Relaxed structures from a DFT study of Sr in place of Hf at the 180° domain wall on (010) in polar orthorhombic (Pca21) Hf0.5Zr0.5O2

They can include metastable forms and reference structures, such as a clean host or a free molecule. Learned potentials proposed many of the starting structures, and made any amorphous part.

The defect with the wall at one place (Hf35O144SrZr36, charge -2), relaxed in r2SCAN+rVV10:
216
Lattice="5.0629 5.2509 0 -5.0629 5.2509 0 -0.0001 0.0004 45.5355" pbc="T T T"
O 1.206 3.773 0.011
O -1.305 4.108 0.024
O 3.758 4.108 0.025
O -3.871 6.317 0.024
O 1.192 6.317 0.024
O 1.206 9.024 0.01
Hf -0.003 2.552 1.215
Zr -2.501 5.346 1.235
Zr 2.561 5.346 1.235
Hf -0.003 7.803 1.214
O 1.726 1.948 2.241
O 1.726 7.199 2.241
O -0.798 6.048 2.276
O 4.265 6.048 2.276
O -0.874 3.459 2.798
O -3.407 4.535 2.844
O 1.656 4.535 2.844
O -0.874 8.709 2.798
Zr -2.589 2.787 3.891
Zr 2.474 2.787 3.891
Hf -0.061 5.126 3.905
Hf -0.061 10.377 3.905
O -1.289 1.452 4.888
O -3.836 6.461 4.885
O 1.227 6.461 4.885
O -1.289 6.703 4.887
O 1.214 3.848 5.244
O -1.3 4.064 5.242
O 3.763 4.064 5.242
O 1.214 9.099 5.244
Hf -0.035 2.48 6.255
Zr -2.567 5.425 6.263
Zr 2.496 5.425 6.263
Hf -0.035 7.731 6.255
O 1.789 1.969 7.216
O -0.73 5.981 7.242
O 4.333 5.981 7.242
O 1.789 7.22 7.216
O -0.75 3.367 7.913
O -3.292 4.582 7.939
O 1.771 4.582 7.94
O -0.75 8.618 7.914
Zr -2.576 2.796 8.947
Zr 2.487 2.796 8.948
Hf -0.047 5.099 8.951
Hf -0.047 10.35 8.951
O -1.284 1.419 9.892
O -3.83 6.476 9.889
O 1.233 6.476 9.89
O -1.284 6.67 9.893
O 1.209 3.857 10.284
O -1.307 4.039 10.282
O 3.756 4.038 10.283
O 1.209 9.108 10.284
Hf -0.037 2.464 11.29
Zr -2.57 5.423 11.301
Zr 2.494 5.423 11.301
Hf -0.037 7.715 11.29
O 1.801 1.968 12.226
O 1.801 7.219 12.228
O -0.721 5.965 12.255
O 4.346 5.963 12.252
O -0.744 3.355 12.938
O -0.741 8.605 12.941
O -3.287 4.577 12.966
O 1.778 4.575 12.965
Zr -2.58 2.791 13.988
Zr 2.484 2.787 13.988
Hf -0.049 5.088 13.99
Hf -0.049 10.342 13.991
O -1.283 1.412 14.901
O -3.825 6.47 14.904
O 1.235 6.468 14.907
O -1.282 6.659 14.915
O 1.199 3.85 15.304
O -1.319 4.031 15.301
O 3.744 4.024 15.3
O 1.199 9.105 15.312
Hf -0.043 2.453 16.327
Zr -2.574 5.415 16.345
Zr 2.495 5.413 16.341
Hf -0.041 7.704 16.328
O 1.794 1.964 17.248
O 4.364 5.936 17.241
O 1.801 7.214 17.242
O -0.726 5.961 17.287
O -0.767 3.365 17.946
O -3.289 4.585 18.009
O 1.758 4.567 17.985
O -0.747 8.6 17.96
Zr -2.605 2.781 19.024
Zr 2.482 2.77 19.026
Hf -0.062 5.066 19.031
Hf -0.068 10.345 19.035
O -1.306 1.401 19.806
O 1.209 6.467 19.939
O -3.85 6.475 19.978
O -1.305 6.628 19.953
O 1.192 3.82 20.32
O 3.721 4.012 20.303
O -1.315 3.977 20.358
O 1.182 9.095 20.365
Hf -0.059 2.434 21.367
Zr -2.563 5.38 21.397
Zr 2.439 5.399 21.365
Hf -0.064 7.693 21.381
O 4.143 6.038 22.137
O -0.724 5.891 22.312
O 1.663 7.124 22.417
O 1.667 1.786 22.468
O -0.884 8.495 22.939
O -2.969 4.398 23.011
O 1.765 4.521 23.019
O -0.607 3.202 23.141
Sr -4.946 5.32 24.025
Zr -2.462 2.677 24.092
Zr 2.556 2.75 24.106
Hf 0.024 5.145 24.062
O 1.253 6.404 25.238
O -1.215 6.671 25.209
O 1.224 3.822 25.294
O -1.245 4.157 25.342
O 3.728 4.062 25.368
O 1.354 8.924 25.388
O -1.345 1.52 25.537
O -3.699 6.64 25.619
Hf -0.082 7.968 26.444
Hf -0.023 2.757 26.538
Zr -2.611 5.156 26.524
Zr 2.483 5.193 26.486
O -1.754 3.373 27.649
O -4.35 4.524 27.598
O 0.766 4.505 27.619
O -1.759 8.574 27.625
O 0.751 7.106 28.129
O -1.785 5.987 28.207
O 0.679 1.901 28.282
O 3.246 5.951 28.255
Hf -0.047 0.153 29.199
Hf -0.04 5.41 29.182
Zr -2.58 7.748 29.191
Zr 2.493 7.728 29.175
O 1.224 9.08 30.246
O 1.228 3.842 30.265
O -1.282 4.064 30.265
O 3.772 4.059 30.273
O -1.347 1.432 30.636
O -3.889 6.448 30.647
O 1.164 6.456 30.603
O -1.343 6.686 30.612
Hf -0.052 8.038 31.549
Hf -0.05 2.785 31.551
Zr -2.582 5.099 31.553
Zr 2.473 5.108 31.555
O -1.861 3.31 32.597
O 0.66 4.517 32.625
O -1.862 8.564 32.597
O 0.662 9.763 32.623
O 0.625 1.913 33.298
O -1.888 5.92 33.316
O 3.171 5.915 33.324
O 0.635 7.157 33.285
Hf -0.062 0.162 34.249
Zr -2.596 7.712 34.237
Zr 2.47 7.711 34.238
Hf -0.063 5.415 34.251
O 1.211 3.84 35.278
O -1.305 4.027 35.274
O 3.758 4.027 35.275
O 1.211 9.089 35.277
O -1.34 1.408 35.666
O -3.886 6.456 35.663
O 1.176 6.458 35.661
O -1.34 6.66 35.662
Hf -0.055 2.78 36.593
Zr -2.589 5.086 36.595
Zr 2.475 5.087 36.595
Hf -0.056 8.031 36.592
O -1.867 3.303 37.621
O 0.654 4.508 37.648
O -1.867 8.554 37.621
O 0.654 9.759 37.648
O 0.624 1.899 38.314
O -1.895 5.912 38.339
O 3.167 5.911 38.34
O 0.624 7.15 38.314
Hf -0.074 0.149 39.288
Hf -0.074 5.4 39.288
Zr -2.606 7.707 39.279
Zr 2.457 7.707 39.279
O 1.197 3.815 40.319
O -1.318 4.034 40.317
O 3.745 4.034 40.318
O 1.197 9.066 40.319
O -1.343 1.423 40.673
O -3.89 6.423 40.67
O 1.173 6.423 40.67
O -1.344 6.674 40.673
Hf -0.049 2.753 41.639
Hf -0.049 8.004 41.639
Zr -2.583 5.094 41.654
Zr 2.48 5.094 41.654
O -1.749 3.356 42.724
O -1.749 8.607 42.724
O 0.782 4.407 42.773
O 0.782 9.658 42.773
O 0.683 1.825 43.277
O -1.842 5.937 43.313
O 3.221 5.937 43.313
O 0.683 7.076 43.277
Zr 2.376 2.538 44.305
Hf -0.12 5.326 44.328
Hf 4.943 5.326 44.328
Zr 2.377 7.789 44.305
O -1.325 1.565 45.531
O -1.326 6.816 45.531

The defect with the wall at one place (Hf35O144SrZr36, charge -2), relaxed in r2SCAN+rVV10:
216
Lattice="5.0629 5.2509 0 -5.0629 5.2509 0 -0.0001 0.0004 45.5355" pbc="T T T"
O 1.224 3.778 0.016
O -1.286 4.119 0.035
O 3.776 4.119 0.035
O -3.874 6.324 0.023
O 1.189 6.324 0.023
O 1.224 9.029 0.016
Hf -0.003 2.561 1.206
Zr -2.499 5.356 1.225
Zr 2.563 5.356 1.225
Hf -0.003 7.812 1.206
O 1.728 1.96 2.24
O 1.728 7.211 2.24
O -0.797 6.059 2.274
O 4.266 6.059 2.274
O -0.863 3.463 2.805
O -3.397 4.553 2.849
O 1.666 4.553 2.849
O -0.863 8.714 2.805
Zr -2.589 2.8 3.883
Zr 2.474 2.8 3.883
Hf -0.06 5.137 3.898
Hf -0.06 10.388 3.899
O -1.295 1.463 4.889
O -3.841 6.477 4.887
O 1.222 6.477 4.887
O -1.295 6.714 4.889
O 1.216 3.861 5.246
O -1.298 4.077 5.245
O 3.764 4.077 5.246
O 1.216 9.112 5.246
Hf -0.04 2.495 6.248
Hf -0.041 7.746 6.248
Zr -2.571 5.438 6.256
Zr 2.492 5.438 6.256
O 1.782 1.982 7.218
O -0.738 5.998 7.244
O 4.325 5.998 7.244
O 1.782 7.233 7.219
O -0.754 3.38 7.917
O -3.296 4.6 7.943
O 1.767 4.6 7.943
O -0.754 8.63 7.917
Zr -2.585 2.813 8.941
Zr 2.478 2.813 8.941
Hf -0.055 5.114 8.946
Hf -0.055 10.365 8.946
O -1.298 1.435 9.896
O -3.844 6.494 9.893
O 1.219 6.494 9.894
O -1.298 6.685 9.896
O 1.201 3.873 10.288
O -1.315 4.056 10.286
O 3.748 4.055 10.287
O 1.201 9.124 10.288
Hf -0.051 2.482 11.285
Zr -2.583 5.44 11.295
Zr 2.481 5.44 11.295
Hf -0.051 7.733 11.286
O 1.786 1.985 12.229
O 1.786 7.235 12.231
O -0.736 5.985 12.258
O 4.33 5.983 12.255
O -0.757 3.371 12.943
O -0.754 8.62 12.946
O -3.3 4.598 12.971
O 1.765 4.596 12.97
Zr -2.599 2.811 13.983
Zr 2.466 2.807 13.983
Hf -0.067 5.106 13.986
Hf -0.067 10.359 13.987
O -1.306 1.429 14.905
O -3.849 6.491 14.906
O 1.211 6.491 14.91
O -1.305 6.676 14.918
O 1.182 3.871 15.309
O -1.336 4.05 15.306
O 3.727 4.043 15.306
O 1.182 9.126 15.317
Hf -0.065 2.473 16.322
Zr -2.597 5.437 16.34
Zr 2.473 5.436 16.334
Hf -0.064 7.725 16.323
O 1.779 1.988 17.244
O 4.345 5.955 17.242
O 1.783 7.237 17.24
O -0.746 5.98 17.287
O -0.783 3.38 17.953
O -3.313 4.61 18.016
O 1.74 4.594 17.993
O -0.763 8.614 17.971
Zr -2.639 2.813 19.018
Zr 2.448 2.801 19.022
Hf -0.09 5.086 19.027
Hf -0.101 10.363 19.034
O -1.353 1.413 19.8
O 1.172 6.507 19.924
O -1.346 6.643 19.949
O 1.178 1.26 19.953
O 1.166 3.862 20.336
O 3.691 4.02 20.315
O -1.348 3.991 20.355
O 1.157 9.143 20.388
Hf -0.089 2.442 21.343
Zr -2.583 5.419 21.38
Zr 2.415 5.443 21.357
Hf -0.091 7.708 21.365
O 4.178 6.006 22.087
O -0.67 5.872 22.249
O 1.681 1.854 22.399
O 1.715 7.213 22.352
O -0.89 8.454 22.974
O -0.621 3.22 23.135
O -2.942 4.515 23.082
O 1.788 4.57 23.073
Hf -0.051 5.086 24.037
Sr 0.005 10.455 24.014
Zr -2.533 2.772 24.092
Zr 2.477 2.797 24.096
O -1.234 6.626 25.047
O 1.238 6.445 25.088
O -1.338 1.54 25.335
O 1.164 3.884 25.415
O -1.275 4.108 25.429
O -3.701 6.617 25.352
O 1.31 8.983 25.533
O 3.662 3.937 25.567
Zr 2.479 5.4 26.439
Hf -0.072 7.747 26.394
Hf -0.006 2.55 26.502
Zr -2.557 5.348 26.465
O -1.133 6.256 27.715
O 1.372 6.923 27.715
O 3.895 6.228 27.82
O 1.326 1.669 27.888
O -0.88 3.57 28.009
O 1.655 4.362 27.99
O -0.769 8.772 28.05
O -3.343 4.411 28.077
Zr -2.421 2.643 29.037
Hf 0.111 5.221 29.037
Zr -2.363 7.944 29.036
Hf -4.922 5.243 29.056
O 1.362 3.672 30.331
O -1.148 4.224 30.358
O 3.901 4.236 30.364
O 1.151 6.34 30.434
O 1.36 8.906 30.364
O -1.387 1.566 30.498
O -1.368 6.791 30.454
O -3.941 6.326 30.552
Hf -0.01 2.728 31.53
Zr -2.567 5.136 31.544
Zr 2.491 5.163 31.536
Hf -0.03 7.982 31.532
O -1.728 3.347 32.636
O 0.787 4.46 32.649
O -1.745 8.592 32.621
O -4.275 4.443 32.674
O 0.757 1.849 33.23
O -1.755 5.966 33.241
O 3.305 5.957 33.249
O 0.778 7.079 33.189
Hf -0.005 0.138 34.221
Hf -0.007 5.383 34.214
Zr -2.543 7.729 34.203
Zr 2.522 7.727 34.2
O 1.256 3.813 35.282
O -1.258 4.047 35.28
O 3.803 4.046 35.279
O 1.258 9.058 35.288
O -1.311 1.424 35.638
O -3.854 6.434 35.641
O 1.205 6.433 35.626
O -1.308 6.673 35.632
Hf -0.019 2.769 36.579
Zr -2.552 5.089 36.583
Zr 2.509 5.092 36.58
Hf -0.021 8.018 36.579
O -1.813 3.308 37.627
O -1.817 8.559 37.624
O 0.706 4.496 37.651
O 0.706 9.745 37.654
O 0.669 1.888 38.301
O -1.849 5.918 38.325
O 3.212 5.916 38.325
O 0.672 7.137 38.297
Hf -0.043 0.143 39.273
Hf -0.043 5.393 39.273
Zr -2.576 7.708 39.263
Zr 2.487 7.708 39.263
O 1.227 3.808 40.322
O -1.287 4.038 40.32
O 3.776 4.038 40.319
O 1.227 9.058 40.323
O -1.322 1.428 40.667
O -3.868 6.415 40.664
O 1.195 6.415 40.663
O -1.322 6.679 40.666
Hf -0.025 2.751 41.63
Zr -2.558 5.094 41.645
Zr 2.505 5.094 41.645
Hf -0.025 8.002 41.629
O -1.707 3.367 42.735
O -1.708 8.618 42.735
O 0.824 4.392 42.787
O 0.824 9.643 42.787
O 0.704 1.814 43.266
O -1.822 5.946 43.306
O 3.241 5.945 43.306
O 0.704 7.065 43.266
Zr 2.38 2.545 44.29
Hf -0.11 5.325 44.317
Hf 4.953 5.325 44.317
Zr 2.38 7.796 44.29
O -1.328 1.575 45.526
O -1.328 6.826 45.526
